Relaxed crystal structures

Rb2Hf(BO3)2 (R-3m), relaxed in r2SCAN:
{"group": "R-3m", "cell": {"a": 5.316, "c": 18.554}, "sites": [["Rb", "6c", 0, 0, 0.2089], ["Hf", "3a", 0, 0, 0], ["B", "6c", 0, 0, 0.3976], ["O", "18h", 0.1498, 0.8502, 0.6012]]}

CmBO3 (P21/m), relaxed in r2SCAN:
{"group": "P2_1/m", "cell": {"a": 4.094, "b": 5.021, "c": 6.266, "beta": 110.22}, "sites": [["Cm", "2e", 0.3391, 0.25, 0.7236], ["B", "2e", 0.2468, 0.25, 0.2457], ["O", "2e", 0.4548, 0.25, 0.1148], ["O", "4f", 0.1703, 0.0141, 0.3279]]}

CmBO3 (P21/m), relaxed in HSE06:
{"group": "P2_1/m", "cell": {"a": 4.085, "b": 5.024, "c": 6.276, "beta": 109.47}, "sites": [["Cm", "2e", 0.3361, 0.25, 0.723], ["B", "2e", 0.2482, 0.25, 0.2457], ["O", "2e", 0.4524, 0.25, 0.112], ["O", "4f", 0.1729, 0.0148, 0.3289]]}

CmBO3 (Cmc21), relaxed in r2SCAN:
{"group": "Cmc2_1", "cell": {"a": 4.977, "b": 10.402, "c": 4.205}, "sites": [["Cm", "4a", 0, 0.3421, 0.46], ["B", "4a", 0, 0.0708, 0.3771], ["O", "4a", 0, 0.0561, 0.0253], ["O", "8b", 0.2404, 0.1467, 0.4566]]}

ThCmO2(BO3) (Cm), relaxed in r2SCAN:
{"group": "Cm", "cell": {"a": 7.127, "b": 3.927, "c": 7.57, "beta": 90.66}, "sites": [["Th", "2a", 0, 0, 0.809], ["Cm", "2a", 0.3469, 0, 0.2144], ["B", "2a", 0.7388, 0, 0.5056], ["O", "2a", 0.0021, 0, 0.1079], ["O", "2a", 0.3323, 0, 0.8953], ["O", "2a", 0.6527, 0, 0.3443], ["O", "2a", 0.6554, 0, 0.6735], ["O", "2a", 0.9293, 0, 0.5059]]}

CmBO3 (P-1), relaxed in r2SCAN:
{"group": "P-1", "cell": {"a": 3.916, "b": 5.09, "c": 6.637, "alpha": 96.13, "beta": 106.37, "gamma": 90.47}, "sites": [["Cm", "2i", 0.1116, 0.318, 0.2533], ["B", "2i", 0.488, 0.1907, 0.7475], ["O", "2i", 0.1827, 0.7384, 0.1113], ["O", "2i", 0.3105, 0.3885, 0.6378], ["O", "2i", 0.3692, 0.9331, 0.7094]]}

CmBO3 (P21), relaxed in r2SCAN:
{"group": "P2_1", "cell": {"a": 4.021, "b": 5.039, "c": 6.373, "beta": 107.38}, "sites": [["Cm", "2a", 0.3285, 0.258, 0.7315], ["B", "2a", 0.2563, 0.2436, 0.2437], ["O", "2a", 0.4604, 0.1896, 0.1101], ["O", "2a", 0.1899, 0.0368, 0.3683], ["O", "2a", 0.1655, 0.4984, 0.2741]]}
